Relaxed structures from a DFT study of MoO2Cl2 adsorbed on Si-terminated Mo3Si(110)

They can include metastable forms and reference structures, such as a clean host or a free molecule. Learned potentials proposed many of the starting structures, and made any amorphous part.

A slab (Cl2Mo49O2Si24), relaxed in rev-vdW-DF2 with the first 32 atoms held:
77
Lattice="11.9807 0 0 -3.9936 11.2955 0 0 0 22.5" pbc="T T F"
Si 5.99 0 6
Si 9.984 1.412 6
Si 1.997 2.824 6
Si 5.99 4.236 6
Si -1.997 5.648 6
Si 1.997 7.06 6
Si 5.99 8.472 6
Si -1.997 9.884 6
Mo 0.499 0.706 6.865
Mo 3.494 0.706 6.865
Mo -0.499 3.53 6.865
Mo 8.486 3.53 6.865
Mo 4.493 6.354 6.865
Mo 7.488 6.354 6.865
Mo 0.499 9.178 6.865
Mo 3.494 9.178 6.865
Mo 7.987 0.706 7.729
Mo 5.99 2.118 7.729
Mo 3.994 3.53 7.729
Mo 1.997 4.942 7.729
Mo 0 6.354 7.729
Mo -1.997 7.766 7.729
Mo 7.987 9.178 7.729
Mo 5.99 10.589 7.729
Mo 1.498 2.118 8.594
Mo 10.483 2.118 8.594
Mo 6.489 4.942 8.594
Mo 9.485 4.942 8.594
Mo 2.496 7.766 8.594
Mo 5.491 7.766 8.594
Mo -1.498 10.589 8.594
Mo 1.498 10.589 8.594
Si 0.014 0.02 9.428
Si 3.994 1.404 9.43
Si 7.994 2.835 9.444
Si -0.007 4.234 9.43
Si 7.992 7.057 9.435
Si 0.008 8.481 9.444
Si 3.989 9.888 9.435
Si 3.998 5.654 9.485
Mo 9.412 0.625 10.326
Mo 6.565 0.781 10.317
Mo 2.549 3.605 10.312
Mo -1.452 6.45 10.317
Mo -2.549 9.083 10.326
Mo 6.555 9.271 10.284
Mo 5.419 3.488 10.351
Mo 1.482 6.272 10.351
Mo 6.025 6.377 11.119
Mo 4.004 7.806 11.119
Mo 1.993 0.703 11.156
Mo -0.002 2.114 11.156
Mo 9.984 3.512 11.161
Mo 8.009 4.948 11.157
Mo 1.995 9.2 11.156
Mo -0.017 10.584 11.161
Mo 4.394 2.026 12.034
Mo 0.445 4.817 12.034
Mo 7.572 10.708 12.04
Mo 7.532 2.175 12.13
Mo -0.46 7.826 12.13
Mo 8.443 7.618 12.178
Mo 4.369 10.499 12.178
Mo 3.599 5.09 12.258
Si 6.137 8.678 12.622
Si 5.997 0.094 12.692
Si 9.926 1.321 12.699
Si 2.05 2.899 12.711
Si 6.078 4.149 12.737
Si -1.91 5.685 12.692
Si 1.887 7.114 12.737
Si -2.063 9.799 12.699
Mo 4.914 6.95 13.694
O 5.077 4.901 13.881
O 2.928 6.419 13.881
Cl 7.285 7.038 14.614
Cl 4.207 9.215 14.614

A slab (Cl2Mo49O2Si24), relaxed in rev-vdW-DF2 with the first 32 atoms held:
77
Lattice="11.9807 0 0 -3.9936 11.2955 0 0 0 22.5" pbc="T T F"
Si 5.99 0 6
Si 9.984 1.412 6
Si 1.997 2.824 6
Si 5.99 4.236 6
Si -1.997 5.648 6
Si 1.997 7.06 6
Si 5.99 8.472 6
Si -1.997 9.884 6
Mo 0.499 0.706 6.865
Mo 3.494 0.706 6.865
Mo -0.499 3.53 6.865
Mo 8.486 3.53 6.865
Mo 4.493 6.354 6.865
Mo 7.488 6.354 6.865
Mo 0.499 9.178 6.865
Mo 3.494 9.178 6.865
Mo 7.987 0.706 7.729
Mo 5.99 2.118 7.729
Mo 3.994 3.53 7.729
Mo 1.997 4.942 7.729
Mo 0 6.354 7.729
Mo -1.997 7.766 7.729
Mo 7.987 9.178 7.729
Mo 5.99 10.589 7.729
Mo 1.498 2.118 8.594
Mo 10.483 2.118 8.594
Mo 6.489 4.942 8.594
Mo 9.485 4.942 8.594
Mo 2.496 7.766 8.594
Mo 5.491 7.766 8.594
Mo -1.498 10.589 8.594
Mo 1.498 10.589 8.594
Si 0 0.011 9.429
Si 3.984 1.405 9.393
Si 7.985 2.826 9.447
Si -0.007 4.216 9.445
Si 7.979 7.062 9.407
Si 0.017 8.465 9.422
Si 3.999 5.651 9.469
Si 3.975 9.873 9.453
Mo 9.412 0.626 10.324
Mo 5.422 3.48 10.336
Mo 2.555 3.602 10.329
Mo 1.467 6.258 10.318
Mo -1.428 6.44 10.312
Mo -2.569 9.081 10.315
Mo 6.542 9.263 10.323
Mo 6.534 0.795 10.365
Mo 1.983 0.688 11.133
Mo 8.031 4.99 11.104
Mo -0.029 10.519 11.094
Mo -0.009 2.1 11.175
Mo 9.98 3.516 11.169
Mo 6.01 6.398 11.158
Mo 3.988 7.768 11.19
Mo 1.984 9.168 11.187
Mo 4.325 1.914 12.009
Mo 7.578 2.264 12.102
Mo 0.454 4.858 12.087
Mo 8.449 7.712 12.109
Mo -0.46 7.809 12.122
Mo 4.424 10.538 12.142
Mo 7.529 10.653 12.111
Mo 3.666 4.954 12.325
Si 6.104 4.351 12.644
Si 9.925 1.339 12.708
Si 2.035 2.882 12.72
Si -1.945 5.705 12.682
Si 1.945 6.956 12.685
Si 6.029 8.561 12.702
Si -2.035 9.822 12.684
Si 6.026 0.007 12.753
O 5.081 1.022 13.768
O 6.415 3.342 13.97
Mo 4.428 2.948 14.252
Cl 3.93 5.255 14.828
Cl 2.871 2.141 15.759

A slab (Cl2Mo49O2Si24), relaxed in rev-vdW-DF2 with the first 32 atoms held:
77
Lattice="11.9807 0 0 -3.9936 11.2955 0 0 0 22.5" pbc="T T F"
Si 5.99 0 6
Si 9.984 1.412 6
Si 1.997 2.824 6
Si 5.99 4.236 6
Si -1.997 5.648 6
Si 1.997 7.06 6
Si 5.99 8.472 6
Si -1.997 9.884 6
Mo 0.499 0.706 6.865
Mo 3.494 0.706 6.865
Mo -0.499 3.53 6.865
Mo 8.486 3.53 6.865
Mo 4.493 6.354 6.865
Mo 7.488 6.354 6.865
Mo 0.499 9.178 6.865
Mo 3.494 9.178 6.865
Mo 7.987 0.706 7.729
Mo 5.99 2.118 7.729
Mo 3.994 3.53 7.729
Mo 1.997 4.942 7.729
Mo 0 6.354 7.729
Mo -1.997 7.766 7.729
Mo 7.987 9.178 7.729
Mo 5.99 10.589 7.729
Mo 1.498 2.118 8.594
Mo 10.483 2.118 8.594
Mo 6.489 4.942 8.594
Mo 9.485 4.942 8.594
Mo 2.496 7.766 8.594
Mo 5.491 7.766 8.594
Mo -1.498 10.589 8.594
Mo 1.498 10.589 8.594
Si 3.988 1.416 9.411
Si 8.004 2.825 9.431
Si -0.023 4.218 9.449
Si 3.996 5.649 9.42
Si 7.978 7.052 9.412
Si -0.005 8.472 9.446
Si 3.99 9.871 9.445
Si 0.012 0.009 9.453
Mo 9.459 0.61 10.33
Mo 6.566 0.791 10.317
Mo 5.431 3.433 10.318
Mo 2.554 3.608 10.322
Mo 1.424 6.271 10.303
Mo -2.555 9.135 10.343
Mo 6.558 9.267 10.317
Mo -1.462 6.437 10.365
Mo 7.971 4.895 11.147
Mo 5.955 6.319 11.131
Mo 3.964 7.74 11.144
Mo 0.044 10.642 11.097
Mo 2.016 0.74 11.163
Mo -0.004 2.107 11.187
Mo 9.972 3.511 11.192
Mo 1.994 9.168 11.162
Mo 4.457 2.061 12.11
Mo 7.527 2.159 12.131
Mo 0.443 4.871 12.08
Mo 3.536 5.009 12.109
Mo 8.298 7.576 12.067
Mo -0.415 7.913 12.085
Mo 4.445 10.494 12.104
Mo 7.598 10.674 12.224
Si -1.917 9.956 12.645
Si 6.039 0.054 12.686
Si 9.928 1.309 12.714
Si 2.042 2.909 12.695
Si 5.939 4.17 12.694
Si 1.923 6.985 12.697
Si 5.962 8.497 12.665
Si 9.974 5.615 12.794
O -1.337 8.91 13.876
Mo 9.015 7.734 14.291
O -2.023 6.096 14.448
Cl 8.102 10.236 14.689
Cl 7.183 7.218 15.594

A slab (Cl2Mo49O2Si24), relaxed in rev-vdW-DF2 with the first 32 atoms held:
77
Lattice="11.9807 0 0 -3.9936 11.2955 0 0 0 22.5" pbc="T T F"
Si 5.99 0 6
Si 9.984 1.412 6
Si 1.997 2.824 6
Si 5.99 4.236 6
Si -1.997 5.648 6
Si 1.997 7.06 6
Si 5.99 8.472 6
Si -1.997 9.884 6
Mo 0.499 0.706 6.865
Mo 3.494 0.706 6.865
Mo -0.499 3.53 6.865
Mo 8.486 3.53 6.865
Mo 4.493 6.354 6.865
Mo 7.488 6.354 6.865
Mo 0.499 9.178 6.865
Mo 3.494 9.178 6.865
Mo 7.987 0.706 7.729
Mo 5.99 2.118 7.729
Mo 3.994 3.53 7.729
Mo 1.997 4.942 7.729
Mo 0 6.354 7.729
Mo -1.997 7.766 7.729
Mo 7.987 9.178 7.729
Mo 5.99 10.589 7.729
Mo 1.498 2.118 8.594
Mo 10.483 2.118 8.594
Mo 6.489 4.942 8.594
Mo 9.485 4.942 8.594
Mo 2.496 7.766 8.594
Mo 5.491 7.766 8.594
Mo -1.498 10.589 8.594
Mo 1.498 10.589 8.594
Si 0.009 0.01 9.434
Si 3.994 1.396 9.434
Si 7.999 2.824 9.44
Si -0.011 4.237 9.44
Si 3.995 5.667 9.436
Si 7.977 7.05 9.434
Si 0.017 8.483 9.463
Si 3.974 9.868 9.47
Mo 9.422 0.611 10.315
Mo 6.561 0.74 10.34
Mo 5.445 3.444 10.29
Mo 2.543 3.614 10.29
Mo 1.432 6.318 10.338
Mo -1.436 6.448 10.316
Mo -2.536 9.076 10.306
Mo 6.528 9.28 10.308
Mo 1.996 0.719 11.143
Mo 5.991 6.341 11.142
Mo 4.017 7.782 11.15
Mo -0.026 10.576 11.135
Mo -0.014 2.105 11.155
Mo 9.985 3.532 11.161
Mo 8.002 4.955 11.155
Mo 1.989 9.177 11.246
Mo 4.425 2.093 12.052
Mo 7.548 2.204 12.068
Mo 0.442 4.859 12.067
Mo 3.562 4.963 12.051
Mo 8.452 7.704 12.092
Mo 7.528 10.654 12.086
Mo -0.402 7.906 12.23
Mo 4.396 10.44 12.257
Si 9.911 1.323 12.687
Si 2.024 2.891 12.672
Si 5.963 4.169 12.671
Si -1.924 5.736 12.689
Si 6.082 8.498 12.658
Si -2.076 9.853 12.659
Si 5.979 0.265 12.826
Si 2.007 6.8 12.829
Mo 2.093 9.194 13.869
O 2.557 7.399 14.327
O 1.489 10.94 14.336
Cl -0.171 8.466 14.693
Cl 4.26 9.923 14.729
